Relaxed structures: I41/amd MoB(001) on F-43m GaSb(100)

4 cells of MoB(001) on 2 of GaSb(100), with [100] along [001]; the film is strained by −1.9% and −1.9% in the plane and +1.8% along its normal. The learned potential PET-MAD placed the film on the substrate, for up to three pairs of terminations. DFT then relaxed up to 6 Å on each side of the interface, with the rest of the substrate held and the rest of the film rigid, and the same atoms of each slab alone.

The interface (24 B, 16 Ga, 24 Mo and 16 Sb atoms), relaxed in r2SCAN+rVV10:
80
Lattice="4.3202 4.3202 0 -4.3202 4.3202 0 0 0 50.4" pbc="T T F"
Ga -4.312 4.32 7.552
Sb -1.821 4.32 7.667
Sb 1.836 4.323 7.671
Ga -2.161 2.16 9.277
Ga 2.159 2.159 9.274
Sb 0 2.151 10.848
Sb -0.001 6.491 10.848
Ga 0 0 12.367
Ga 0 4.32 12.367
Sb -2.16 4.32 13.894
Sb 2.16 4.32 13.894
Ga -2.16 2.16 15.422
Ga 2.16 2.16 15.422
Sb 0 2.16 16.949
Sb 0 6.48 16.949
Ga 0 0 18.477
Ga 0 4.32 18.477
Sb -2.16 4.32 20.004
Sb 2.16 4.32 20.004
Ga -2.16 2.16 21.532
Ga 2.16 2.16 21.532
Sb 0 2.16 23.059
Sb 0 6.48 23.059
Ga 0 0 24.586
Ga 0 4.32 24.586
Sb 2.15 4.247 26.12
Sb -2.146 4.266 26.098
Ga -2.13 6.407 27.7
Ga 2.138 6.402 27.651
Sb -0.015 2.299 29.141
Sb 0.104 7.23 29.19
Ga -0.982 4.789 29.701
B 0.071 8.369 31.528
B 0.108 4.037 31.586
B -2.092 6.198 31.585
B 2.246 6.194 31.592
Mo 0.069 1.877 31.901
Mo 0.092 6.206 31.872
Mo -2.085 4.05 31.976
Mo 2.246 4.031 32.01
Mo 0.075 4.034 33.871
Mo -2.071 6.19 33.879
Mo 2.24 6.194 33.885
Mo 0.087 8.353 33.871
B 0.082 1.871 34.561
B -2.08 4.033 34.567
B 2.245 4.032 34.55
B 0.083 6.193 34.566
B 1.162 2.95 35.602
B -0.997 5.113 35.606
B 3.325 5.111 35.603
B 1.161 7.272 35.609
Mo -0.995 2.951 36.347
Mo -3.16 5.111 36.347
Mo 1.164 5.109 36.346
Mo -1 7.273 36.345
Mo 1.163 2.952 38.137
Mo -0.997 5.112 38.137
Mo 3.323 5.112 38.137
Mo 1.163 7.272 38.137
B -0.999 2.951 38.857
B -3.159 5.111 38.857
B 1.161 5.111 38.857
B -0.999 7.271 38.857
B 0.081 1.872 39.92
B -2.079 4.032 39.92
B 2.241 4.032 39.92
B 0.081 6.192 39.92
Mo 0.082 4.032 40.584
Mo -2.079 6.192 40.584
Mo 2.242 6.192 40.584
Mo 0.082 8.352 40.584
Mo 0.081 1.877 42.508
Mo -2.079 4.037 42.508
Mo 2.241 4.037 42.508
Mo 0.081 6.198 42.508
B 0.081 4.038 42.845
B -2.079 6.198 42.845
B 2.241 6.198 42.845
B 0.081 8.358 42.845

The strained slab of I41/amd MoB(001) alone (24 B and 24 Mo atoms), relaxed in r2SCAN+rVV10:
48
Lattice="4.3202 4.3202 0 -4.3202 4.3202 0 0 0 25.6" pbc="T T F"
B 0.088 4.02 7.146
B -2.072 6.18 7.145
B 2.248 6.18 7.145
B 0.088 8.34 7.146
Mo 0.088 1.86 7.562
Mo -2.072 4.02 7.562
Mo 2.248 4.02 7.562
Mo 0.088 6.18 7.562
Mo 0.088 4.02 9.432
Mo -2.072 6.18 9.432
Mo 2.248 6.18 9.432
Mo 0.088 8.34 9.432
B 0.088 1.86 10.122
B -2.072 4.02 10.122
B 2.248 4.02 10.122
B 0.088 6.18 10.122
B 1.168 2.94 11.174
B -0.992 5.1 11.174
B 3.328 5.1 11.174
B 1.168 7.26 11.174
Mo -0.992 2.94 11.898
Mo -3.152 5.1 11.898
Mo 1.168 5.1 11.898
Mo -0.992 7.26 11.898
Mo 1.168 2.94 13.703
Mo -0.992 5.1 13.703
Mo 3.328 5.1 13.703
Mo 1.168 7.26 13.703
B -0.993 2.939 14.423
B -3.153 5.099 14.423
B 1.167 5.099 14.423
B -0.993 7.259 14.423
B 0.086 1.86 15.486
B -2.074 4.02 15.486
B 2.246 4.02 15.486
B 0.086 6.18 15.486
Mo 0.087 4.02 16.149
Mo -2.073 6.18 16.149
Mo 2.247 6.18 16.149
Mo 0.087 8.34 16.149
Mo 0.086 1.865 18.074
Mo -2.074 4.025 18.074
Mo 2.246 4.025 18.074
Mo 0.086 6.185 18.074
B 0.086 4.026 18.411
B -2.074 6.186 18.411
B 2.246 6.186 18.411
B 0.086 8.346 18.411

The interface (24 B, 16 Ga, 24 Mo and 16 Sb atoms), relaxed in r2SCAN+rVV10:
80
Lattice="4.3202 4.3202 0 -4.3202 4.3202 0 0 0 50.4" pbc="T T F"
Sb 2.071 4.321 6.83
Ga 2.164 2.728 8.815
Ga 2.168 5.904 8.818
Sb 0.003 2.159 10.238
Sb 0.004 6.491 10.235
Ga -4.298 4.324 11.79
Ga -0.023 4.326 11.779
Sb -2.16 4.32 13.319
Sb 2.16 4.32 13.319
Ga -2.16 2.16 14.846
Ga 2.16 2.16 14.846
Sb 0 2.16 16.374
Sb 0 6.48 16.374
Ga 0 0 17.901
Ga 0 4.32 17.901
Sb -2.16 4.32 19.429
Sb 2.16 4.32 19.429
Ga -2.16 2.16 20.956
Ga 2.16 2.16 20.956
Sb 0 2.16 22.483
Sb 0 6.48 22.483
Ga 0 0 24.011
Ga 0 4.32 24.011
Sb -2.16 4.32 25.538
Sb 2.16 4.32 25.538
Ga -2.146 6.458 27.083
Ga 2.118 6.516 27.051
Sb -0.026 2.09 28.574
Sb 0.033 6.298 28.683
Ga 3.412 4.306 30.202
Sb -2.463 3.998 30.333
Ga 0.819 4.068 30.271
B 0.267 2.769 32.248
B 2.422 4.953 32.259
B 0.266 7.057 32.278
B -1.878 4.961 32.365
Mo 0.263 0.594 32.633
Mo -1.909 2.758 32.731
Mo 2.431 2.787 32.704
Mo 0.271 4.911 32.708
Mo 0.272 2.765 34.609
Mo -1.896 4.933 34.618
Mo 2.442 4.932 34.611
Mo 0.272 7.108 34.619
B 0.274 0.617 35.308
B -1.886 2.772 35.303
B 2.432 2.778 35.294
B 0.273 4.935 35.286
B 1.352 1.697 36.348
B -0.803 3.857 36.337
B 3.515 3.856 36.346
B 1.352 6.014 36.337
Mo -0.809 1.695 37.085
Mo -2.964 3.855 37.084
Mo 1.353 3.858 37.078
Mo -0.803 6.017 37.083
Mo 1.353 1.695 38.873
Mo -0.807 3.855 38.873
Mo 3.513 3.855 38.873
Mo 1.353 6.015 38.873
B -0.808 1.694 39.594
B -2.968 3.854 39.594
B 1.352 3.854 39.594
B -0.808 6.015 39.594
B 0.271 0.615 40.656
B -1.889 2.775 40.656
B 2.431 2.775 40.656
B 0.271 4.935 40.656
Mo 0.272 2.775 41.32
Mo -1.888 4.935 41.32
Mo 2.432 4.935 41.32
Mo 0.272 7.096 41.32
Mo 0.271 0.621 43.245
Mo -1.889 2.781 43.245
Mo 2.431 2.781 43.245
Mo 0.271 4.941 43.245
B 0.271 2.781 43.582
B -1.889 4.941 43.582
B 2.431 4.941 43.582
B 0.271 7.101 43.582
